Relaxed structures from a DFT study of P substituting for Al at the coincidence interface of Al-terminated θ-CuAl2(001) with two sheets of graphene

They can include metastable forms and reference structures, such as a clean host or a free molecule. Learned potentials proposed many of the starting structures, and made any amorphous part.

A periodic cell (Al59C80Cu30P), relaxed in r2SCAN+rVV10 with the first 58 atoms held:
170
Lattice="5.9905 5.9905 0 -11.981 5.9905 0 -0.4196 -0.4196 19.7198" pbc="T T T"
C -1.664 1.918 14.944
C -3.055 2.309 14.935
C 0.729 2.502 14.941
C -0.66 2.914 14.92
C -5.859 3.106 14.927
C -7.25 3.51 14.918
C -1.061 4.307 14.917
C -2.451 4.716 14.936
C -7.655 4.902 14.927
C -9.041 5.315 14.938
C -0.06 5.302 14.94
C -5.254 5.507 14.93
C 3.722 5.499 14.941
C 2.335 5.91 14.925
C -2.864 6.102 14.932
C -4.254 6.506 14.918
C -9.45 6.704 14.92
C -10.842 7.105 14.925
C 1.934 7.302 14.92
C -8.452 7.706 14.935
C 0.545 7.71 14.938
C -4.659 7.897 14.932
C -6.044 8.309 14.936
C -2.257 8.504 14.942
C -8.843 9.097 14.944
C -6.454 9.7 14.917
C -7.846 10.1 14.92
C -5.459 10.701 14.94
C -1.261 0.516 14.996
C 1.737 3.51 14.996
C -3.456 3.708 14.985
C -4.858 4.113 14.963
C 1.332 4.911 14.953
C -6.648 5.902 14.963
C -11.84 6.102 14.953
C -0.46 6.701 14.998
C -1.862 7.109 14.981
C -7.053 7.305 14.985
C -3.652 8.898 14.981
C -4.059 10.301 14.998
Cu -1.098 0.675 17.244
Cu 1.895 3.673 17.244
Cu -3.961 3.789 17.232
Cu -6.971 6.799 17.232
Cu -0.973 6.787 17.231
Cu -3.974 9.788 17.231
Al -3.086 1.701 18.49
Al -6.033 2.825 18.484
Al -0.11 2.755 18.494
Al -7.935 4.728 18.484
Al -1.942 4.727 18.487
Al 3.975 4.66 18.494
Al -10.982 5.792 18.486
Al -4.933 5.828 18.483
Al 1.022 5.769 18.486
Al -9.06 7.675 18.49
Al -3.03 7.73 18.478
Al -6.034 8.819 18.487
Al 1.442 2.101 1.106
Al -1.547 3.214 1.098
Al -5.632 5.133 1.089
Al 0.341 5.119 1.108
Al -8.622 6.221 1.105
Al -2.639 6.231 1.102
Al 3.334 6.2 1.103
Al -4.537 8.13 1.102
Al 1.458 8.125 1.102
Al -7.541 9.208 1.099
Al -1.533 9.229 1.106
Al -5.642 11.101 1.106
Cu -0.607 1.165 2.289
Cu -3.591 4.179 2.29
Cu 2.392 4.16 2.291
Cu -6.585 7.169 2.297
Cu -0.592 7.176 2.293
Cu -3.586 10.171 2.299
Al -4.549 6.218 3.449
Al -2.636 8.13 3.449
Al -2.628 2.139 3.47
Al -5.624 3.216 3.468
Al 0.36 3.198 3.47
Al -7.549 5.141 3.504
Al -1.543 5.125 3.467
Al 4.428 5.125 3.473
Al -10.553 6.199 3.474
Al 1.435 6.198 3.47
Al -8.616 8.13 3.473
Al -5.621 9.201 3.494
Cu -0.604 1.163 4.684
Cu -3.579 4.172 4.684
Cu 2.402 4.17 4.686
Cu -6.59 7.163 4.702
Cu -0.593 7.158 4.687
Cu -3.584 10.165 4.703
Al -4.524 2.112 5.821
Al 1.428 2.137 5.829
Al -1.538 3.215 5.848
Al -5.598 5.148 5.805
Al -2.634 6.209 5.843
Al -4.533 8.109 5.842
Al -1.572 9.173 5.812
Al 0.354 5.117 5.851
Al -8.666 6.249 5.859
Al 3.35 6.212 5.853
Al -7.521 9.187 5.868
Al -5.617 11.093 5.864
Cu -0.617 1.166 7.132
Cu -3.603 4.17 7.141
Cu 2.409 4.188 7.135
Cu -0.596 7.181 7.146
Cu -6.614 7.1 7.199
Cu -3.524 10.186 7.202
P -7.327 4.916 7.743
Al -2.68 2.098 8.097
Al -5.623 3.212 8.069
Al 0.352 3.219 8.111
Al 4.529 5.039 8.083
Al -1.486 5.061 8.082
Al -4.465 6.247 8.082
Al -10.557 6.274 8.121
Al 1.482 6.254 8.1
Al -2.682 8.039 8.082
Al -8.716 8.117 8.11
Al -5.603 9.181 8.146
C -1.199 0.607 11.614
C -2.591 1.01 11.609
C 1.196 1.207 11.606
C -0.196 1.61 11.612
C 2.199 2.21 11.608
C -2.996 2.403 11.596
C -4.39 2.808 11.587
C -0.6 3.003 11.609
C -1.993 3.407 11.6
C -7.19 3.603 11.583
C 1.796 3.602 11.614
C -8.582 4.007 11.584
C 0.403 4.006 11.611
C -4.794 4.202 11.587
C 4.192 4.201 11.608
C -6.187 4.606 11.583
C 2.8 4.605 11.611
C -2.398 4.8 11.594
C -3.79 5.205 11.594
C 5.196 5.205 11.61
C -8.986 5.399 11.581
C -0.001 5.399 11.602
C -10.38 5.804 11.591
C -1.394 5.803 11.595
C -6.591 5.998 11.584
C 2.396 5.997 11.607
C -7.984 6.402 11.581
C 1.003 6.402 11.595
C -4.195 6.597 11.6
C -5.588 7.001 11.592
C -1.799 7.197 11.598
C -3.191 7.601 11.604
C -8.388 7.795 11.593
C 0.598 7.796 11.588
C -0.795 8.2 11.589
C -5.992 8.394 11.592
C -7.385 8.799 11.599
C -3.595 8.994 11.596
C -4.988 9.398 11.594
C -5.393 10.791 11.601
Cu -1.039 0.73 19.616
Cu 1.952 3.726 19.617
Cu -3.998 3.767 19.608
Cu -6.994 6.761 19.61
Cu -1.006 6.764 19.613
Cu -3.997 9.755 19.615

A periodic cell (Al59C80Cu30P), relaxed in r2SCAN+rVV10 with the first 58 atoms held:
170
Lattice="5.9905 5.9905 0 -11.981 5.9905 0 -0.4196 -0.4196 19.7198" pbc="T T T"
C -1.664 1.918 14.944
C -3.055 2.309 14.935
C 0.729 2.502 14.941
C -0.66 2.914 14.92
C -5.859 3.106 14.927
C -7.25 3.51 14.918
C -1.061 4.307 14.917
C -2.451 4.716 14.936
C -7.655 4.902 14.927
C -9.041 5.315 14.938
C -0.06 5.302 14.94
C -5.254 5.507 14.93
C 3.722 5.499 14.941
C 2.335 5.91 14.925
C -2.864 6.102 14.932
C -4.254 6.506 14.918
C -9.45 6.704 14.92
C -10.842 7.105 14.925
C 1.934 7.302 14.92
C -8.452 7.706 14.935
C 0.545 7.71 14.938
C -4.659 7.897 14.932
C -6.044 8.309 14.936
C -2.257 8.504 14.942
C -8.843 9.097 14.944
C -6.454 9.7 14.917
C -7.846 10.1 14.92
C -5.459 10.701 14.94
C -1.261 0.516 14.996
C 1.737 3.51 14.996
C -3.456 3.708 14.985
C -4.858 4.113 14.963
C 1.332 4.911 14.953
C -6.648 5.902 14.963
C -11.84 6.102 14.953
C -0.46 6.701 14.998
C -1.862 7.109 14.981
C -7.053 7.305 14.985
C -3.652 8.898 14.981
C -4.059 10.301 14.998
Cu -1.098 0.675 17.244
Cu 1.895 3.673 17.244
Cu -3.961 3.789 17.232
Cu -6.971 6.799 17.232
Cu -0.973 6.787 17.231
Cu -3.974 9.788 17.231
Al -3.086 1.701 18.49
Al -6.033 2.825 18.484
Al -0.11 2.755 18.494
Al -7.935 4.728 18.484
Al -1.942 4.727 18.487
Al 3.975 4.66 18.494
Al -10.982 5.792 18.486
Al -4.933 5.828 18.483
Al 1.022 5.769 18.486
Al -9.06 7.675 18.49
Al -3.03 7.73 18.478
Al -6.034 8.819 18.487
Al 1.437 2.109 1.113
Al -1.546 3.216 1.099
Al -5.632 5.139 1.087
Al 0.341 5.121 1.108
Al -8.622 6.224 1.101
Al -2.643 6.238 1.096
Al 3.329 6.206 1.113
Al -4.537 8.133 1.105
Al 1.453 8.13 1.092
Al -7.541 9.214 1.1
Al -1.535 9.231 1.103
Al -5.643 11.102 1.11
Cu -0.607 1.167 2.304
Cu -3.59 4.182 2.278
Cu 2.393 4.163 2.304
Cu -6.582 7.179 2.296
Cu -0.592 7.178 2.28
Cu -3.591 10.171 2.3
Al -2.632 2.147 3.47
Al -5.628 3.223 3.458
Al 0.348 3.217 3.483
Al -7.551 5.147 3.494
Al -1.556 5.144 3.458
Al 4.423 5.133 3.485
Al -10.541 6.212 3.46
Al -4.556 6.21 3.462
Al 1.431 6.206 3.471
Al -8.625 8.121 3.458
Al -2.623 8.144 3.466
Al -5.622 9.207 3.504
Cu -0.604 1.19 4.704
Cu -3.599 4.178 4.668
Cu 2.38 4.178 4.702
Cu -6.583 7.183 4.701
Cu -0.595 7.186 4.671
Cu -3.598 10.166 4.705
Al -4.543 2.133 5.835
Al -1.553 3.237 5.849
Al -8.644 6.236 5.843
Al -2.626 6.211 5.81
Al 3.331 6.234 5.841
Al -7.581 9.194 5.815
Al -5.61 11.161 5.822
Al 1.432 2.145 5.869
Al 0.338 5.139 5.851
Al -5.658 5.151 5.852
Al -4.51 8.093 5.858
Al -1.565 9.239 5.858
Cu -3.605 4.162 7.107
Cu -0.58 7.189 7.112
Cu -0.599 1.176 7.174
Cu 2.404 4.182 7.17
Cu -6.562 7.24 7.195
Cu -3.656 10.141 7.202
P -5.844 9.422 7.745
Al -2.691 2.108 8.099
Al -5.707 3.3 8.072
Al 0.251 3.332 8.081
Al 4.439 5.132 8.086
Al -7.558 5.151 8.133
Al -1.588 5.173 8.126
Al -4.469 6.205 8.098
Al -10.487 6.292 8.1
Al 1.469 6.265 8.103
Al -2.627 8.046 8.099
Al -8.705 8.088 8.097
C -1.093 0.528 11.599
C -2.486 0.931 11.603
C -0.09 1.531 11.604
C -2.891 2.324 11.601
C -4.285 2.729 11.607
C -0.495 2.923 11.606
C -1.887 3.328 11.604
C -7.084 3.523 11.622
C 1.902 3.522 11.607
C -8.477 3.926 11.61
C 0.509 3.927 11.608
C -4.689 4.122 11.616
C -6.081 4.526 11.623
C 2.905 4.526 11.599
C -2.292 4.72 11.604
C -3.685 5.125 11.612
C -8.881 5.319 11.599
C 0.105 5.32 11.607
C -10.274 5.724 11.591
C -1.288 5.724 11.605
C -6.484 5.918 11.611
C 2.502 5.918 11.601
C -7.877 6.322 11.6
C 1.108 6.323 11.6
C -4.089 6.518 11.612
C -5.481 6.922 11.601
C -10.679 7.118 11.602
C -1.693 7.118 11.616
C -3.085 7.521 11.616
C -8.282 7.716 11.594
C 0.703 7.717 11.606
C -9.676 8.121 11.604
C -0.69 8.121 11.616
C -5.885 8.315 11.585
C -7.278 8.719 11.584
C -3.49 8.914 11.605
C -4.883 9.318 11.587
C -7.683 10.111 11.585
C -5.286 10.71 11.585
C -6.679 11.115 11.585
Cu -1.04 0.73 19.623
Cu 1.951 3.729 19.623
Cu -3.998 3.77 19.602
Cu -6.995 6.766 19.61
Cu -1.007 6.764 19.607
Cu -3.998 9.756 19.615

A periodic cell (Al59C80Cu30P), relaxed in r2SCAN+rVV10 with the first 58 atoms held:
170
Lattice="5.9905 5.9905 0 -11.981 5.9905 0 -0.4196 -0.4196 19.7198" pbc="T T T"
C -1.664 1.918 14.944
C -3.055 2.309 14.935
C 0.729 2.502 14.941
C -0.66 2.914 14.92
C -5.859 3.106 14.927
C -7.25 3.51 14.918
C -1.061 4.307 14.917
C -2.451 4.716 14.936
C -7.655 4.902 14.927
C -9.041 5.315 14.938
C -0.06 5.302 14.94
C -5.254 5.507 14.93
C 3.722 5.499 14.941
C 2.335 5.91 14.925
C -2.864 6.102 14.932
C -4.254 6.506 14.918
C -9.45 6.704 14.92
C -10.842 7.105 14.925
C 1.934 7.302 14.92
C -8.452 7.706 14.935
C 0.545 7.71 14.938
C -4.659 7.897 14.932
C -6.044 8.309 14.936
C -2.257 8.504 14.942
C -8.843 9.097 14.944
C -6.454 9.7 14.917
C -7.846 10.1 14.92
C -5.459 10.701 14.94
C -1.261 0.516 14.996
C 1.737 3.51 14.996
C -3.456 3.708 14.985
C -4.858 4.113 14.963
C 1.332 4.911 14.953
C -6.648 5.902 14.963
C -11.84 6.102 14.953
C -0.46 6.701 14.998
C -1.862 7.109 14.981
C -7.053 7.305 14.985
C -3.652 8.898 14.981
C -4.059 10.301 14.998
Cu -1.098 0.675 17.244
Cu 1.895 3.673 17.244
Cu -3.961 3.789 17.232
Cu -6.971 6.799 17.232
Cu -0.973 6.787 17.231
Cu -3.974 9.788 17.231
Al -3.086 1.701 18.49
Al -6.033 2.825 18.484
Al -0.11 2.755 18.494
Al -7.935 4.728 18.484
Al -1.942 4.727 18.487
Al 3.975 4.66 18.494
Al -10.982 5.792 18.486
Al -4.933 5.828 18.483
Al 1.022 5.769 18.486
Al -9.06 7.675 18.49
Al -3.03 7.73 18.478
Al -6.034 8.819 18.487
Al 1.43 2.115 1.116
Al -1.544 3.216 1.1
Al -5.63 5.134 1.086
Al 0.342 5.117 1.11
Al -8.635 6.235 1.095
Al -2.635 6.228 1.103
Al 3.335 6.2 1.113
Al -4.536 8.129 1.091
Al 1.461 8.122 1.102
Al -7.545 9.216 1.097
Al -1.532 9.226 1.105
Al -5.646 11.109 1.108
Cu -0.607 1.173 2.31
Cu -3.583 4.177 2.29
Cu 2.387 4.161 2.31
Cu -6.584 7.177 2.276
Cu -0.588 7.168 2.295
Cu -3.591 10.171 2.28
Al -2.635 2.13 3.459
Al -5.632 3.224 3.468
Al 0.363 3.201 3.521
Al -7.546 5.143 3.454
Al -1.552 5.135 3.471
Al 4.42 5.136 3.509
Al -10.553 6.205 3.474
Al -4.556 6.208 3.46
Al 1.445 6.205 3.461
Al -8.616 8.135 3.474
Al -2.625 8.137 3.461
Al -5.63 9.211 3.459
Cu -0.595 1.18 4.718
Cu -3.6 4.177 4.684
Cu 2.389 4.168 4.718
Cu -6.582 7.179 4.666
Cu -0.599 7.18 4.691
Cu -3.595 10.162 4.67
Al -4.546 2.136 5.845
Al -1.585 3.196 5.818
Al -5.646 5.13 5.833
Al 0.38 5.165 5.827
Al -8.619 6.211 5.811
Al -2.657 6.232 5.822
Al -4.543 8.118 5.827
Al -1.545 9.224 5.842
Al 1.477 2.099 5.878
Al 3.342 6.221 5.868
Al -7.553 9.229 5.864
Al -5.651 11.134 5.868
Cu -3.581 4.179 7.141
Cu -6.57 7.178 7.105
Cu -3.595 10.148 7.109
Cu -0.572 1.241 7.224
Cu 2.337 4.151 7.227
Cu -0.602 7.161 7.15
P 0.141 3.432 7.762
Al -2.727 2.107 8.098
Al -5.71 3.306 8.068
Al -7.551 5.149 8.103
Al -1.564 5.14 8.078
Al 4.46 5.107 8.135
Al -10.448 6.197 8.115
Al -4.522 6.246 8.085
Al 1.481 6.305 8.101
Al -8.605 8.043 8.115
Al -2.695 8.081 8.077
Al -5.672 9.251 8.091
C -1.327 0.572 11.602
C 1.068 1.172 11.59
C -0.324 1.576 11.59
C 2.071 2.175 11.592
C -3.124 2.368 11.592
C -4.518 2.773 11.595
C -0.728 2.968 11.582
C -2.12 3.372 11.583
C -7.318 3.567 11.615
C 1.668 3.567 11.591
C 0.276 3.971 11.582
C -4.923 4.166 11.606
C 4.064 4.166 11.602
C -6.315 4.57 11.618
C 2.671 4.57 11.598
C -2.526 4.764 11.583
C -3.919 5.169 11.599
C 5.068 5.169 11.603
C -9.114 5.364 11.6
C -0.128 5.363 11.579
C -10.508 5.769 11.591
C -1.522 5.769 11.579
C -6.719 5.962 11.612
C 2.268 5.962 11.597
C -8.112 6.367 11.601
C 0.875 6.367 11.585
C -4.323 6.562 11.608
C -5.715 6.966 11.607
C 3.271 6.966 11.602
C -1.927 7.162 11.6
C -3.319 7.566 11.611
C -8.517 7.76 11.595
C 0.469 7.76 11.592
C -0.923 8.165 11.603
C -6.12 8.359 11.6
C -7.513 8.764 11.598
C -3.723 8.958 11.61
C -5.116 9.363 11.6
C -2.72 9.961 11.609
C -5.521 10.756 11.601
Cu -1.042 0.733 19.625
Cu 1.95 3.729 19.626
Cu -3.997 3.765 19.608
Cu -6.997 6.764 19.601
Cu -1.003 6.762 19.613
Cu -3.998 9.758 19.606

A periodic cell (Al59C80Cu30P), relaxed in r2SCAN+rVV10 with the first 58 atoms held:
170
Lattice="5.9905 5.9905 0 -11.981 5.9905 0 -0.4196 -0.4196 19.7198" pbc="T T T"
C -1.664 1.918 14.944
C -3.055 2.309 14.935
C 0.729 2.502 14.941
C -0.66 2.914 14.92
C -5.859 3.106 14.927
C -7.25 3.51 14.918
C -1.061 4.307 14.917
C -2.451 4.716 14.936
C -7.655 4.902 14.927
C -9.041 5.315 14.938
C -0.06 5.302 14.94
C -5.254 5.507 14.93
C 3.722 5.499 14.941
C 2.335 5.91 14.925
C -2.864 6.102 14.932
C -4.254 6.506 14.918
C -9.45 6.704 14.92
C -10.842 7.105 14.925
C 1.934 7.302 14.92
C -8.452 7.706 14.935
C 0.545 7.71 14.938
C -4.659 7.897 14.932
C -6.044 8.309 14.936
C -2.257 8.504 14.942
C -8.843 9.097 14.944
C -6.454 9.7 14.917
C -7.846 10.1 14.92
C -5.459 10.701 14.94
C -1.261 0.516 14.996
C 1.737 3.51 14.996
C -3.456 3.708 14.985
C -4.858 4.113 14.963
C 1.332 4.911 14.953
C -6.648 5.902 14.963
C -11.84 6.102 14.953
C -0.46 6.701 14.998
C -1.862 7.109 14.981
C -7.053 7.305 14.985
C -3.652 8.898 14.981
C -4.059 10.301 14.998
Cu -1.098 0.675 17.244
Cu 1.895 3.673 17.244
Cu -3.961 3.789 17.232
Cu -6.971 6.799 17.232
Cu -0.973 6.787 17.231
Cu -3.974 9.788 17.231
Al -3.086 1.701 18.49
Al -6.033 2.825 18.484
Al -0.11 2.755 18.494
Al -7.935 4.728 18.484
Al -1.942 4.727 18.487
Al 3.975 4.66 18.494
Al -10.982 5.792 18.486
Al -4.933 5.828 18.483
Al 1.022 5.769 18.486
Al -9.06 7.675 18.49
Al -3.03 7.73 18.478
Al -6.034 8.819 18.487
Al 1.439 2.103 1.108
Al -1.54 3.21 1.098
Al -5.631 5.137 1.084
Al 0.347 5.117 1.106
Al -8.63 6.227 1.099
Al -2.643 6.234 1.09
Al 3.337 6.199 1.119
Al -4.537 8.135 1.11
Al 1.464 8.117 1.088
Al -7.54 9.214 1.102
Al -1.537 9.232 1.105
Al -5.634 11.11 1.115
Cu -0.596 1.159 2.312
Cu -3.582 4.175 2.27
Cu 2.394 4.152 2.311
Cu -6.59 7.177 2.297
Cu -0.59 7.175 2.273
Cu -3.595 10.179 2.305
Al -5.607 3.208 3.446
Al -1.559 5.149 3.446
Al -2.616 2.134 3.472
Al 0.35 3.202 3.469
Al -7.542 5.128 3.454
Al 4.423 5.131 3.502
Al -10.549 6.201 3.52
Al -4.541 6.213 3.453
Al 1.447 6.209 3.462
Al -8.634 8.111 3.484
Al -2.627 8.148 3.465
Al -5.618 9.201 3.489
Cu -0.591 1.169 4.729
Cu -3.578 4.178 4.652
Cu 2.387 4.18 4.708
Cu -6.57 7.156 4.693
Cu -0.588 7.178 4.655
Cu -3.589 10.168 4.718
Al -4.499 2.116 5.796
Al -1.524 3.233 5.82
Al -5.608 5.097 5.814
Al 0.331 5.147 5.829
Al -8.569 6.177 5.849
Al -2.647 6.252 5.797
Al -7.538 9.204 5.815
Al -1.526 9.23 5.818
Al 1.403 2.191 5.867
Al 3.381 6.2 5.893
Al -4.55 8.146 5.87
Al -5.659 11.081 5.879
Cu -3.553 4.169 7.079
Cu -0.598 7.201 7.085
Cu 2.357 4.164 7.185
Cu -6.589 7.119 7.163
Cu -3.601 10.25 7.229
Cu -0.507 1.154 7.25
P -10.279 6.458 7.754
Al -2.622 2.11 8.096
Al 0.155 3.443 8.07
Al -7.302 4.926 8.054
Al 4.454 5.031 8.128
Al -4.462 6.239 8.059
Al 1.474 6.299 8.073
Al -2.666 8.136 8.084
Al -8.577 8.158 8.106
Al -5.682 9.18 8.136
Al -5.471 3.101 8.156
Al -1.662 5.279 8.161
C -1.211 0.702 11.598
C -2.604 1.105 11.601
C 1.184 1.3 11.577
C -0.208 1.704 11.589
C 2.186 2.304 11.575
C -3.008 2.498 11.597
C -4.402 2.903 11.598
C -0.612 3.097 11.594
C -2.005 3.501 11.596
C -7.203 3.697 11.611
C 1.783 3.697 11.59
C -8.595 4.101 11.6
C 0.391 4.101 11.595
C -4.807 4.296 11.607
C 4.18 4.296 11.592
C -6.199 4.7 11.611
C 2.787 4.7 11.596
C -2.41 4.894 11.594
C -3.803 5.299 11.603
C 5.184 5.3 11.593
C -9 5.494 11.581
C -0.013 5.494 11.598
C -10.392 5.898 11.578
C -1.406 5.898 11.595
C -6.603 6.092 11.598
C 2.384 6.092 11.599
C -7.996 6.496 11.578
C 0.99 6.497 11.595
C -4.207 6.692 11.608
C -5.6 7.096 11.598
C -1.811 7.292 11.607
C -3.204 7.696 11.611
C -8.4 7.89 11.57
C 0.585 7.891 11.598
C -0.808 8.295 11.607
C -6.004 8.489 11.588
C -7.396 8.894 11.585
C -3.607 9.088 11.604
C -5 9.493 11.59
C -5.404 10.886 11.587
Cu -1.04 0.73 19.626
Cu 1.954 3.728 19.626
Cu -3.998 3.767 19.601
Cu -6.995 6.765 19.609
Cu -1.005 6.763 19.605
Cu -3.997 9.756 19.617

A periodic cell (Al59C80Cu30P), relaxed in r2SCAN+rVV10 with the first 58 atoms held:
170
Lattice="5.9905 5.9905 0 -11.981 5.9905 0 -0.4196 -0.4196 19.7198" pbc="T T T"
C -1.664 1.918 14.944
C -3.055 2.309 14.935
C 0.729 2.502 14.941
C -0.66 2.914 14.92
C -5.859 3.106 14.927
C -7.25 3.51 14.918
C -1.061 4.307 14.917
C -2.451 4.716 14.936
C -7.655 4.902 14.927
C -9.041 5.315 14.938
C -0.06 5.302 14.94
C -5.254 5.507 14.93
C 3.722 5.499 14.941
C 2.335 5.91 14.925
C -2.864 6.102 14.932
C -4.254 6.506 14.918
C -9.45 6.704 14.92
C -10.842 7.105 14.925
C 1.934 7.302 14.92
C -8.452 7.706 14.935
C 0.545 7.71 14.938
C -4.659 7.897 14.932
C -6.044 8.309 14.936
C -2.257 8.504 14.942
C -8.843 9.097 14.944
C -6.454 9.7 14.917
C -7.846 10.1 14.92
C -5.459 10.701 14.94
C -1.261 0.516 14.996
C 1.737 3.51 14.996
C -3.456 3.708 14.985
C -4.858 4.113 14.963
C 1.332 4.911 14.953
C -6.648 5.902 14.963
C -11.84 6.102 14.953
C -0.46 6.701 14.998
C -1.862 7.109 14.981
C -7.053 7.305 14.985
C -3.652 8.898 14.981
C -4.059 10.301 14.998
Cu -1.098 0.675 17.244
Cu 1.895 3.673 17.244
Cu -3.961 3.789 17.232
Cu -6.971 6.799 17.232
Cu -0.973 6.787 17.231
Cu -3.974 9.788 17.231
Al -3.086 1.701 18.49
Al -6.033 2.825 18.484
Al -0.11 2.755 18.494
Al -7.935 4.728 18.484
Al -1.942 4.727 18.487
Al 3.975 4.66 18.494
Al -10.982 5.792 18.486
Al -4.933 5.828 18.483
Al 1.022 5.769 18.486
Al -9.06 7.675 18.49
Al -3.03 7.73 18.478
Al -6.034 8.819 18.487
Al 1.442 2.101 1.106
Al -1.547 3.214 1.098
Al -5.632 5.133 1.089
Al 0.341 5.118 1.108
Al -8.622 6.221 1.105
Al -2.639 6.231 1.102
Al 3.334 6.2 1.103
Al -4.537 8.13 1.102
Al 1.458 8.124 1.102
Al -7.541 9.207 1.099
Al -1.533 9.229 1.106
Al -5.642 11.101 1.106
Cu -0.607 1.164 2.289
Cu -3.591 4.178 2.29
Cu 2.392 4.159 2.292
Cu -6.585 7.169 2.297
Cu -0.592 7.176 2.293
Cu -3.586 10.171 2.299
Al -4.549 6.217 3.449
Al -2.636 8.13 3.449
Al -2.627 2.139 3.47
Al -5.624 3.215 3.468
Al 0.361 3.197 3.471
Al -7.549 5.141 3.504
Al -1.543 5.124 3.467
Al 4.428 5.124 3.473
Al -10.553 6.199 3.475
Al 1.436 6.197 3.47
Al -8.616 8.129 3.473
Al -5.621 9.2 3.494
Cu -0.604 1.162 4.684
Cu -3.578 4.171 4.684
Cu 2.402 4.169 4.686
Cu -6.589 7.162 4.703
Cu -0.593 7.157 4.687
Cu -3.584 10.165 4.703
Al -4.524 2.11 5.82
Al 1.428 2.135 5.829
Al -1.537 3.215 5.849
Al -5.597 5.147 5.805
Al -2.633 6.208 5.843
Al -4.533 8.108 5.842
Al -1.571 9.173 5.811
Al 0.355 5.115 5.851
Al -8.667 6.248 5.859
Al 3.35 6.21 5.854
Al -7.52 9.186 5.87
Al -5.617 11.092 5.863
Cu -0.618 1.166 7.133
Cu -3.602 4.17 7.141
Cu 2.41 4.186 7.136
Cu -0.596 7.181 7.146
Cu -6.615 7.099 7.2
Cu -3.523 10.185 7.201
P -7.325 4.913 7.741
Al -2.684 2.095 8.095
Al -5.619 3.21 8.07
Al 0.353 3.218 8.111
Al 4.53 5.038 8.084
Al -1.485 5.06 8.082
Al -4.466 6.245 8.083
Al 1.479 6.249 8.101
Al -10.561 6.269 8.123
Al -2.683 8.037 8.081
Al -8.72 8.113 8.108
Al -5.601 9.181 8.146
C -1.277 0.563 11.612
C -2.67 0.966 11.608
C 1.118 1.163 11.604
C -0.274 1.567 11.61
C 2.121 2.166 11.607
C -3.074 2.359 11.595
C -4.468 2.764 11.585
C -0.678 2.959 11.608
C -2.071 3.363 11.598
C -7.268 3.559 11.582
C 1.718 3.558 11.613
C -8.661 3.963 11.584
C 0.325 3.963 11.61
C -4.872 4.158 11.584
C 4.114 4.157 11.606
C -6.265 4.562 11.581
C 2.722 4.561 11.61
C -2.476 4.756 11.592
C -3.868 5.161 11.592
C 5.118 5.161 11.608
C -9.064 5.356 11.581
C -0.079 5.355 11.602
C -10.458 5.76 11.59
C -1.472 5.76 11.594
C -6.669 5.955 11.582
C 2.318 5.954 11.605
C -8.062 6.358 11.581
C 0.925 6.358 11.594
C -4.273 6.554 11.598
C -5.666 6.957 11.591
C -1.877 7.153 11.597
C -3.269 7.557 11.604
C -8.467 7.751 11.592
C 0.519 7.752 11.587
C -0.873 8.156 11.588
C -6.071 8.35 11.592
C -7.463 8.755 11.597
C -3.673 8.95 11.596
C -5.066 9.355 11.593
C -5.471 10.747 11.6
Cu -1.039 0.73 19.616
Cu 1.951 3.725 19.617
Cu -3.998 3.767 19.608
Cu -6.994 6.761 19.61
Cu -1.006 6.764 19.613
Cu -3.997 9.755 19.615
